Relaxed crystal structures

Ra4Zr3O10 (I4/mmm), relaxed in r2SCAN:
{"group": "I4/mmm", "cell": {"a": 4.245, "c": 30.916}, "sites": [["Ra", "4e", 0, 0, 0.2968], ["Ra", "4e", 0, 0, 0.4317], ["Zr", "2a", 0, 0, 0], ["Zr", "4e", 0, 0, 0.1383], ["O", "4c", 0, 0.5, 0], ["O", "4e", 0, 0, 0.0686], ["O", "4e", 0, 0, 0.2057], ["O", "8g", 0, 0.5, 0.1379]]}

Ra4Ti3O10 (Fmm2), relaxed in r2SCAN:
{"group": "Fmm2", "cell": {"a": 5.859, "b": 29.554, "c": 5.909}, "sites": [["Ra", "8c", 0, 0.0672, -0.0011], ["Ra", "8c", 0, 0.201, 0], ["Ti", "4a", 0, 0, 0.4779], ["Ti", "8c", 0, 0.136, 0.4795], ["O", "8c", 0, 0.0673, 0.5202], ["O", "8c", 0, 0.2005, 0.5222], ["O", "8d", 0.2369, 0, 0.2764], ["O", "16e", 0.2381, 0.1361, 0.2742]]}

Ca4Zr3O10 (Pbca), relaxed in r2SCAN:
{"group": "Pbca", "cell": {"a": 5.613, "b": 5.79, "c": 27.817}, "sites": [["Ca", "8c", 0.0115, 0.0514, 0.4287], ["Ca", "8c", 0.0064, 0.5571, 0.7905], ["Zr", "4a", 0, 0, 0], ["Zr", "8c", 0.0003, 0.5015, 0.6443], ["O", "8c", 0.1012, 0.5454, 0.2848], ["O", "8c", 0.1077, 0.5417, 0.5717], ["O", "8c", 0.1979, 0.7001, 0.9837], ["O", "8c", 0.1974, 0.7021, 0.16], ["O", "8c", 0.1943, 0.6943, 0.8718]]}
